Relaxed point defects in LiSbGe3Te5 (P1)

Each is one defect in a periodic cell, named by the atoms that it adds and removes. Nearby atoms may have rearranged, and its site needn't be the most stable one. Unless it was free, the lattice is the bulk crystal's, which may come from another functional.

Te in place of one Li atom (Ge15Li4Sb5Te26, charge +2, atomic moments summing to 0.6 μB), relaxed in r2SCAN:
50
Lattice="5.7385 -7.1073 6.7696 9.1668 0.2536 -6.7568 6.2249 6.9817 6.6339" pbc="T T T"
Te 9.032 -1.331 -4.012
Te 12.228 1.544 -2.809
Sb 9.384 1.869 -2.786
Ge 12.449 4.642 -1.509
Te 12.001 -2.649 -1.344
Ge 9.214 -2.436 -1.297
Li 6.413 0.307 -0.131
Li 12.227 0.402 -0.105
Te 3.033 -0.116 0.035
Te 9.209 -0.021 0.035
Te 15.152 0.072 -0.015
Te 8.877 -4.161 1.243
Te 6.102 2.8 1.214
Te 12.161 2.957 1.216
Ge 15.351 3.141 1.243
Ge 9.301 3.096 1.303
Ge 12.072 -3.87 1.404
Te 14.96 -3.807 1.421
Ge 12.364 5.926 2.493
Ge 9.142 -1.166 2.624
Ge 15.181 -1.064 2.554
Te 9.221 5.55 2.641
Te 5.936 -1.509 2.68
Ge 3.026 -1.315 2.693
Te 12.024 -1.416 2.759
Sb 6.251 1.582 3.827
Sb 12.297 1.785 3.809
Sb 18.265 1.806 3.805
Sb 9.027 -5.34 3.921
Te 11.893 -5.611 3.953
Te 9.117 1.327 3.963
Te 15.166 1.492 3.955
Ge 9.297 4.444 5.217
Ge 6.092 -2.578 5.341
Te 6.133 4.067 5.304
Te 12.162 4.319 5.334
Te 8.905 -2.834 5.396
Ge 12.127 -2.52 5.35
Te 14.977 -2.724 5.451
Li 9.07 0.19 6.639
Li 14.906 0.306 6.58
Te 5.781 -7.038 6.728
Te 12.003 -0.148 6.734
Te 18.056 -0.018 6.66
Ge 12.257 3.083 7.947
Te 9.044 2.74 7.956
Ge 8.988 -4.097 8.089
Ge 12.045 -1.381 9.243
Te 8.916 -1.631 9.435
Te 12.062 1.258 10.545

Te in place of one Ge atom (Ge14Li5Sb5Te26, charge +2), relaxed in r2SCAN:
50
Lattice="5.7385 -7.1073 6.7696 9.1668 0.2536 -6.7568 6.2249 6.9817 6.6339" pbc="T T T"
Te 9.08 -1.348 -3.992
Sb 9.37 1.865 -2.888
Te 12.219 1.541 -2.799
Ge 12.428 4.685 -1.468
Te 11.994 -2.674 -1.321
Ge 9.171 -2.397 -1.35
Li 6.143 0.271 -0.098
Li 12.165 0.375 -0.135
Te 3.065 -0.081 0.044
Te 9.09 -0.004 0.019
Te 15.11 0.041 -0.039
Te 6.089 2.867 1.239
Te 12.137 2.919 1.166
Te 8.907 -4.146 1.271
Te 14.955 -4.064 1.26
Ge 12.085 -3.907 1.322
Ge 9.3 3.049 1.27
Ge 15.385 3.148 1.357
Ge 15.086 -1.1 2.531
Ge 12.434 5.974 2.489
Ge 3.056 -1.224 2.611
Ge 9.087 -1.163 2.587
Te 5.959 -1.518 2.718
Te 12.006 -1.461 2.718
Te 9.452 5.545 2.656
Sb 12.274 1.772 3.774
Sb 18.276 1.816 3.818
Sb 9.04 -5.319 3.908
Te 15.146 1.444 3.869
Sb 6.242 1.654 3.859
Te 11.897 -5.637 4.008
Te 9.114 1.346 3.953
Ge 6.076 -2.584 5.349
Ge 12.145 -2.572 5.302
Te 12.198 4.237 5.342
Ge 9.372 4.495 5.323
Te 8.896 -2.836 5.415
Te 14.966 -2.767 5.404
Te 6.109 4.135 5.388
Li 9.054 0.198 6.629
Li 15.208 0.291 6.594
Te 12.103 -0.093 6.658
Te 18.132 -0.027 6.694
Li 5.847 -6.897 6.788
Te 9.037 2.728 7.955
Ge 12.295 3.019 7.963
Ge 8.939 -4.105 8.064
Te 12.093 -1.256 9.348
Te 8.819 -1.62 9.431
Te 12.038 1.305 10.75

Te in place of one Ge atom (Ge14Li5Sb5Te26, charge -2), loosely relaxed in r2SCAN:
50
Lattice="5.7385 -7.1073 6.7696 9.1668 0.2536 -6.7568 6.2249 6.9817 6.6339" pbc="T T T"
Te 9.103 -1.374 -3.975
Sb 9.279 1.825 -2.852
Te 12.207 1.48 -2.768
Ge 12.358 4.605 -1.398
Te 12.148 -2.709 -1.315
Ge 9.16 -2.479 -1.343
Li 6.165 0.308 -0.083
Li 12.135 0.384 -0.089
Te 15.092 0.034 0.002
Te 3.109 -0.187 0.093
Te 9.094 -0.054 0.064
Te 6.114 2.861 1.228
Te 12.125 2.954 1.241
Ge 15.334 3.202 1.238
Te 15.015 -4.127 1.28
Ge 9.236 3.279 1.273
Te 8.968 -4.141 1.378
Ge 12.114 -3.921 1.402
Ge 12.328 5.923 2.51
Ge 9.063 -1.201 2.61
Ge 15.163 -1.088 2.572
Ge 2.988 -1.357 2.726
Te 12 -1.445 2.708
Te 5.997 -1.543 2.754
Sb 18.309 1.806 3.795
Te 15.232 1.441 3.913
Sb 6.171 1.686 3.86
Sb 12.306 1.806 3.883
Te 11.932 -5.64 4.001
Sb 8.953 -5.483 3.985
Te 9.08 1.359 4.002
Te 9.248 4.425 5.176
Ge 12.006 -2.481 5.339
Te 14.896 -2.785 5.39
Ge 6.004 -2.633 5.355
Te 5.974 4.175 5.378
Te 12.586 4.253 5.42
Te 8.895 -2.91 5.453
Li 15.337 0.452 6.433
Li 8.911 0.214 6.637
Li 5.887 -6.908 6.697
Te 11.773 -0.058 6.661
Te 18.306 -0.079 6.742
Te 9.047 2.764 7.966
Ge 12.355 2.997 8.014
Ge 8.939 -4.043 8.108
Te 14.986 -1.091 8.627
Ge 12.21 -1.155 9.174
Te 8.871 -1.617 9.481
Te 12.144 1.258 10.67

Te in place of one Ge atom (Ge14Li5Sb5Te26, charge -6), loosely relaxed in r2SCAN:
50
Lattice="5.7385 -7.1073 6.7696 9.1668 0.2536 -6.7568 6.2249 6.9817 6.6339" pbc="T T T"
Te 9.019 -1.349 -4.114
Sb 9.211 1.671 -2.885
Te 12.263 1.508 -2.752
Ge 12.4 4.67 -1.531
Te 11.994 -2.614 -1.316
Ge 9.183 -2.535 -1.276
Te 9.037 0.084 -0.274
Li 12.24 0.322 -0.174
Li 6.141 0.329 -0.082
Te 3.006 -0.411 -0.025
Te 14.766 -4.029 1.202
Te 6.452 2.861 1.246
Te 12.395 2.931 1.205
Te 8.902 -4.002 1.338
Ge 11.986 -3.911 1.318
Ge 9.211 2.993 1.439
Ge 15.264 3.033 1.386
Ge 9.124 -1.166 2.442
Te 5.877 -1.468 2.59
Te 12.028 -1.395 2.578
Ge 15.182 -1.203 2.598
Ge 12.308 5.862 2.584
Te 9.272 5.529 2.66
Ge 2.984 -1.285 2.771
Te 9.249 1.439 3.776
Sb 18.276 1.545 3.83
Sb 12.156 1.688 3.833
Te 15.261 1.482 3.883
Sb 6.12 1.592 3.906
Te 11.852 -5.61 4.021
Sb 8.978 -5.028 4.836
Te 9.001 -2.041 5.036
Te 14.925 -2.749 5.227
Ge 9.28 4.257 5.23
Ge 12.134 -2.523 5.271
Ge 6.249 -2.414 5.267
Te 6.056 4.163 5.31
Te 12.086 4.185 5.345
Te 6.025 -0.085 6.72
Te 12.212 -0.101 6.7
Te 18.03 -0.036 6.707
Li 15.139 0.378 6.728
Li 5.801 -6.973 6.814
Li 9.211 0.141 6.808
Te 8.912 -4.349 7.519
Te 9.182 2.651 7.975
Ge 12.239 2.884 8.12
Te 8.985 -1.47 9.41
Ge 12.062 -1.295 9.371
Te 12.134 1.196 10.656

Te in place of one Ge atom (Ge14Li5Sb5Te26, charge -5, atomic moments summing to 0.5 μB), relaxed in r2SCAN:
50
Lattice="5.7385 -7.1073 6.7696 9.1668 0.2536 -6.7568 6.2249 6.9817 6.6339" pbc="T T T"
Te 9.067 -1.344 -4.096
Sb 9.176 1.721 -2.863
Te 12.206 1.445 -2.696
Ge 12.407 4.677 -1.548
Te 12.004 -2.64 -1.313
Ge 9.192 -2.527 -1.277
Te 9.034 0.084 -0.258
Li 6.144 0.314 -0.088
Li 12.212 0.294 -0.123
Te 3.052 -0.443 -0.006
Te 14.761 -4.038 1.213
Te 6.399 2.904 1.189
Te 12.337 2.955 1.201
Te 8.906 -4.013 1.344
Ge 11.97 -3.925 1.345
Ge 9.188 3.002 1.416
Ge 15.292 3.068 1.384
Te 12.026 -1.374 2.543
Ge 9.102 -1.178 2.455
Te 5.922 -1.474 2.624
Ge 15.174 -1.189 2.567
Ge 12.291 5.862 2.569
Te 9.277 5.524 2.663
Ge 2.975 -1.336 2.805
Te 9.193 1.424 3.764
Sb 18.304 1.548 3.832
Sb 12.186 1.704 3.819
Te 15.235 1.484 3.87
Sb 6.119 1.633 3.851
Te 11.827 -5.603 4.012
Sb 8.941 -5.087 4.87
Te 9.075 -2.081 5.048
Te 14.993 -2.711 5.224
Ge 12.151 -2.449 5.233
Ge 9.293 4.239 5.218
Ge 6.284 -2.435 5.28
Te 6.103 4.173 5.289
Te 12.104 4.185 5.343
Te 6.011 -0.088 6.679
Te 12.219 -0.076 6.694
Te 18.044 -0.043 6.698
Li 15.15 0.38 6.733
Li 5.828 -6.989 6.848
Li 9.191 0.133 6.797
Te 8.857 -4.361 7.539
Te 9.142 2.646 7.984
Ge 12.279 2.924 8.101
Te 8.976 -1.474 9.4
Ge 12.054 -1.302 9.364
Te 12.127 1.21 10.686

Te in place of one Sb atom (Ge15Li5Sb4Te26, charge -1, atomic moments summing to 1.2 μB), relaxed in r2SCAN:
50
Lattice="5.7385 -7.1073 6.7696 9.1668 0.2536 -6.7568 6.2249 6.9817 6.6339" pbc="T T T"
Te 9.044 -1.335 -3.959
Sb 9.342 1.831 -2.895
Te 12.23 1.558 -2.829
Ge 9.151 -2.434 -1.368
Ge 12.529 4.723 -1.417
Te 12.013 -2.688 -1.307
Li 12.214 0.378 -0.152
Li 6.147 0.249 -0.09
Te 3.086 -0.087 0.046
Te 9.119 -0.037 0.022
Te 14.946 -4.117 1.246
Te 6.093 2.814 1.172
Te 12.173 2.914 1.181
Ge 15.323 3.252 1.241
Te 8.888 -4.185 1.294
Ge 12.074 -3.95 1.331
Ge 9.302 3.087 1.31
Ge 12.345 5.924 2.531
Ge 3.04 -1.249 2.609
Ge 9.133 -1.164 2.604
Ge 15.177 -1.056 2.571
Te 5.944 -1.611 2.69
Te 12.05 -1.474 2.707
Te 9.235 5.559 2.663
Te 6.183 1.642 3.77
Sb 12.206 1.712 3.82
Sb 18.288 1.793 3.793
Sb 9.01 -5.377 3.895
Te 9.227 1.374 3.901
Te 15.201 1.43 3.894
Te 11.894 -5.667 4.009
Ge 6.054 -2.631 5.339
Ge 12.156 -2.526 5.332
Te 12.168 4.202 5.345
Ge 9.31 4.493 5.283
Te 8.904 -2.859 5.413
Te 14.975 -2.773 5.385
Te 6.142 4.458 5.513
Li 9.102 0.192 6.604
Li 15.109 0.285 6.574
Li 5.819 -6.907 6.689
Te 5.993 -0.215 6.701
Te 12.058 -0.146 6.709
Te 18.017 0 6.725
Te 9.051 2.736 7.926
Ge 12.195 2.925 8.026
Ge 8.956 -4.078 8.079
Ge 12.04 -1.247 9.345
Te 8.954 -1.603 9.442
Te 12.047 1.251 10.632

Sb in place of one Ge atom (Ge29Li10Sb11Te50, charge +1), relaxed in r2SCAN:
100
Lattice="11.7979 -7.031 6.7476 -3.1175 -6.8044 -13.3686 6.5458 14.1653 -0.1578" pbc="T T T"
Ge 3.389 3.318 -12.121
Ge 0.075 -3.807 -12.036
Ge 6.481 6.115 -10.93
Sb 3.198 -1.011 -10.82
Te 3.325 5.774 -10.789
Te -0.007 -1.324 -10.711
Sb 6.393 1.938 -9.551
Sb 3.107 -5.175 -9.462
Te 9.281 1.621 -9.491
Te -0.063 -5.536 -9.396
Te 5.997 -5.464 -9.417
Te 3.205 1.604 -9.409
Ge 3.434 4.693 -8.165
Ge 9.488 4.748 -8.195
Ge 0.137 -2.408 -8.076
Ge 6.238 -2.351 -8.065
Te 6.242 4.427 -8.071
Te 2.953 -2.684 -7.962
Te 9.039 -2.582 -8
Te 5.755 -9.656 -7.932
Li 6.48 7.499 -6.879
Li 9.269 0.49 -6.802
Te 3.387 7.071 -6.766
Te 8.934 -6.942 -6.662
Li 5.98 -6.59 -6.732
Te 0.115 -0.013 -6.689
Te 6.172 0.057 -6.705
Te 12.233 0.141 -6.731
Li 3.207 0.4 -6.732
Te 2.893 -7.026 -6.643
Te 9.222 3.034 -5.474
Te 6.426 10.045 -5.55
Te 5.935 -4.052 -5.38
Te 11.996 -3.979 -5.41
Te 3.157 2.958 -5.44
Ge 6.332 3.188 -5.405
Ge 12.386 3.267 -5.423
Te 8.734 -11.053 -5.336
Ge 3.068 -3.903 -5.256
Ge 9.124 -3.813 -5.334
Ge 12.221 -0.993 -4.16
Ge 3.365 5.923 -4.198
Ge 9.421 5.997 -4.231
Ge 8.876 -8.077 -4.097
Ge 0.113 -1.132 -4.115
Ge 6.167 -1.07 -4.133
Te 6.274 5.655 -4.081
Te 3.003 -1.419 -3.98
Te 9.06 -1.343 -4.015
Te 5.785 -8.428 -3.938
Sb 15.392 1.919 -2.865
Te 9.435 8.537 -2.854
Sb 6.543 8.875 -2.925
Sb 12.078 -5.157 -2.774
Te 6.169 1.454 -2.752
Te 12.225 1.52 -2.782
Sb 3.277 1.773 -2.811
Sb 9.337 1.83 -2.848
Te 8.939 -5.568 -2.699
Sb 6.055 -5.242 -2.745
Ge 6.387 4.536 -1.491
Ge 12.445 4.648 -1.471
Ge 3.114 -2.498 -1.355
Ge 9.16 -2.428 -1.394
Te 9.197 4.318 -1.362
Te 6.409 11.347 -1.413
Te 5.923 -2.752 -1.268
Te 11.969 -2.675 -1.293
Te 3.124 4.259 -1.328
Te 8.708 -9.759 -1.216
Li 9.458 7.403 -0.156
Li 6.159 0.279 -0.095
Li 12.217 0.393 -0.097
Te 6.348 6.988 -0.12
Te 12.403 7.048 -0.08
Li 8.951 -6.689 -0.011
Te 3.071 -0.104 0.029
Te 9.119 -0.036 0.002
Te 12.174 2.924 1.238
Te 9.384 9.941 1.189
Te 8.899 -4.148 1.326
Te 6.103 2.828 1.263
Ge 9.303 3.046 1.301
Ge 15.342 3.169 1.288
Ge 6.021 -3.988 1.4
Ge 12.072 -3.914 1.382
Ge 12.428 5.922 2.492
Ge 9.108 -1.18 2.572
Te 9.308 5.536 2.641
Te 15.296 5.634 2.617
Te 5.954 -1.515 2.716
Te 12.01 -1.442 2.691
Te 15.175 1.416 3.927
Sb 12.287 1.734 3.871
Te 11.909 -5.655 4.013
Sb 9.017 -5.339 3.955
Ge 15.395 4.554 5.249
Ge 12.108 -2.53 5.309
Li 15.132 0.296 6.609
Li 11.899 -6.786 6.696

Ge in place of one Sb atom (Ge31Li10Sb9Te50, charge -1), relaxed in r2SCAN:
100
Lattice="11.7979 -7.031 6.7476 -3.1175 -6.8044 -13.3686 6.5458 14.1653 -0.1578" pbc="T T T"
Ge 3.389 3.304 -12.111
Ge 0.178 -3.78 -12.015
Ge 3.197 -0.993 -10.851
Ge 6.505 6.145 -10.925
Te 3.316 5.781 -10.797
Te 0.058 -1.293 -10.711
Sb 6.383 1.952 -9.551
Ge 3.114 -5.081 -9.494
Te 3.21 1.552 -9.476
Te 9.271 1.63 -9.502
Te 0.014 -5.517 -9.395
Te 5.905 -5.42 -9.429
Ge 3.431 4.688 -8.168
Ge 9.491 4.792 -8.191
Ge 0.209 -2.396 -8.089
Ge 6.195 -2.308 -8.114
Te 6.244 4.451 -8.072
Te 2.994 -2.688 -8.032
Te 9.017 -2.564 -8.013
Te 5.762 -9.633 -7.939
Li 6.505 7.511 -6.872
Li 5.982 -6.558 -6.765
Li 3.203 0.382 -6.81
Li 9.267 0.511 -6.815
Te 3.396 7.081 -6.78
Te 2.923 -6.986 -6.659
Te 8.956 -6.936 -6.662
Te 0.102 0.002 -6.694
Te 6.176 0.084 -6.715
Te 12.23 0.147 -6.745
Te 3.157 2.955 -5.459
Te 9.222 3.055 -5.474
Te 6.429 10.052 -5.531
Te 5.948 -4.03 -5.4
Te 12.004 -3.966 -5.416
Ge 3.064 -3.868 -5.379
Ge 9.125 -3.797 -5.35
Ge 6.348 3.216 -5.398
Ge 12.421 3.288 -5.42
Te 8.747 -11.038 -5.334
Ge 9.424 6.034 -4.267
Ge 12.222 -0.972 -4.163
Ge 3.374 5.955 -4.195
Ge 8.941 -8.071 -4.084
Ge 0.1 -1.134 -4.126
Ge 6.161 -1.052 -4.143
Te 6.274 5.685 -4.08
Te 2.995 -1.402 -4.009
Te 9.055 -1.327 -4.026
Te 5.794 -8.401 -3.949
Sb 15.458 1.921 -2.854
Sb 6.528 8.841 -2.893
Sb 6.045 -5.227 -2.762
Sb 12.123 -5.161 -2.779
Te 6.17 1.46 -2.759
Te 12.237 1.537 -2.791
Sb 3.283 1.775 -2.82
Sb 9.355 1.866 -2.832
Te 9.421 8.532 -2.849
Te 8.941 -5.551 -2.707
Ge 12.443 4.652 -1.487
Ge 3.101 -2.496 -1.385
Ge 9.169 -2.409 -1.396
Ge 6.379 4.56 -1.439
Te 6.402 11.345 -1.412
Te 5.915 -2.725 -1.279
Te 11.979 -2.657 -1.297
Te 3.144 4.268 -1.337
Te 9.194 4.352 -1.348
Te 8.715 -9.746 -1.222
Li 9.43 7.406 -0.168
Li 12.229 0.409 -0.107
Te 6.335 6.962 -0.061
Te 12.399 7.039 -0.091
Li 8.946 -6.679 -0.024
Te 3.065 -0.101 0.014
Te 9.127 -0.013 -0.006
Li 6.158 0.37 -0.047
Te 12.156 2.939 1.247
Te 9.38 9.941 1.179
Te 8.894 -4.144 1.308
Te 6.123 2.863 1.347
Ge 9.269 3.092 1.327
Ge 15.34 3.175 1.29
Ge 6.014 -3.938 1.409
Ge 12.076 -3.896 1.365
Ge 12.38 5.919 2.487
Ge 9.096 -1.101 2.592
Te 9.217 5.579 2.632
Te 15.279 5.651 2.609
Te 5.959 -1.471 2.714
Te 12.009 -1.416 2.689
Sb 9.015 -5.321 3.941
Te 15.145 1.43 3.922
Sb 12.223 1.739 3.877
Te 11.904 -5.648 4.005
Ge 15.386 4.556 5.232
Ge 12.131 -2.521 5.312
Li 15.173 0.303 6.602
Li 11.9 -6.774 6.691

One Li vacancy (Ge30Li9Sb10Te50, charge -1), relaxed in r2SCAN:
99
Lattice="11.7979 -7.031 6.7476 -3.1175 -6.8044 -13.3686 6.5458 14.1653 -0.1578" pbc="T T T"
Ge 3.388 3.358 -12.123
Ge 0.11 -3.782 -12.047
Ge 3.207 -0.954 -10.859
Ge -0.057 -8.011 -10.815
Te 3.328 5.81 -10.794
Te 0.047 -1.316 -10.723
Sb 6.383 1.97 -9.566
Sb 3.109 -5.117 -9.485
Te 3.209 1.57 -9.479
Te 9.275 1.647 -9.5
Te -0.053 -5.509 -9.401
Te 6.003 -5.445 -9.42
Ge 3.412 4.7 -8.218
Ge 9.502 4.766 -8.188
Ge 0.155 -2.387 -8.086
Ge 6.214 -2.326 -8.113
Te 6.239 4.457 -8.077
Te 2.966 -2.631 -7.988
Te 9.023 -2.571 -8.02
Te 5.774 -9.644 -7.932
Li 6.48 7.532 -6.87
Li 3.207 0.438 -6.792
Li 9.225 0.508 -6.811
Te 3.388 7.087 -6.79
Te 8.962 -6.941 -6.663
Li 5.999 -6.574 -6.735
Te 0.12 0.015 -6.699
Te 6.176 0.07 -6.721
Te 12.108 0.177 -6.74
Te 2.903 -7.001 -6.637
Te 9.209 3.054 -5.48
Te 6.427 10.065 -5.519
Te 8.761 -11.027 -5.365
Te 5.943 -4.04 -5.391
Te 12.005 -3.951 -5.426
Te 3.155 2.961 -5.437
Ge 6.333 3.221 -5.398
Ge 12.438 3.278 -5.438
Ge 3.06 -3.866 -5.302
Ge 9.124 -3.803 -5.332
Ge 12.214 -0.966 -4.186
Ge 3.373 5.949 -4.226
Ge 9.429 6.04 -4.219
Ge 8.947 -8.167 -4.13
Ge 0.109 -1.084 -4.1
Ge 6.17 -1.056 -4.139
Te 6.275 5.689 -4.085
Te 5.794 -8.415 -3.95
Te 3.004 -1.385 -3.999
Te 9.061 -1.332 -4.018
Sb 9.343 1.86 -2.859
Sb 15.399 1.951 -2.912
Sb 6.542 8.929 -2.86
Sb 6.082 -5.241 -2.755
Sb 12.114 -5.137 -2.779
Te 6.184 1.474 -2.773
Te 12.239 1.545 -2.789
Sb 3.292 1.779 -2.82
Te 9.434 8.559 -2.844
Te 8.953 -5.569 -2.724
Ge 6.39 4.6 -1.465
Ge 12.451 4.671 -1.484
Ge 3.128 -2.437 -1.352
Ge 9.183 -2.449 -1.392
Te 9.2 4.351 -1.36
Te 6.415 11.418 -1.411
Te 5.934 -2.743 -1.284
Te 11.983 -2.667 -1.289
Te 3.147 4.278 -1.338
Te 8.715 -9.734 -1.228
Li 9.431 7.425 -0.162
Li 6.179 0.336 -0.086
Li 12.225 0.403 -0.108
Te 6.339 6.989 -0.064
Te 12.392 7.065 -0.085
Li 8.946 -6.672 -0.031
Te 3.223 -0.064 0.018
Te 9.125 -0.037 -0.005
Te 12.167 2.943 1.236
Te 9.387 9.97 1.169
Te 8.911 -4.137 1.322
Te 6.124 2.881 1.254
Ge 9.283 3.107 1.309
Ge 15.35 3.193 1.287
Ge 6.033 -3.968 1.394
Ge 12.071 -3.962 1.455
Ge 12.387 5.93 2.493
Ge 9.112 -1.163 2.563
Te 9.225 5.577 2.626
Te 15.287 5.668 2.607
Te 5.969 -1.509 2.732
Te 12.015 -1.441 2.687
Te 15.18 1.432 3.922
Sb 12.286 1.746 3.864
Te 11.925 -5.604 4.003
Sb 9.041 -5.339 3.972
Ge 12.131 -2.511 5.297
Ge 15.385 4.611 5.258
Li 15.171 0.31 6.611
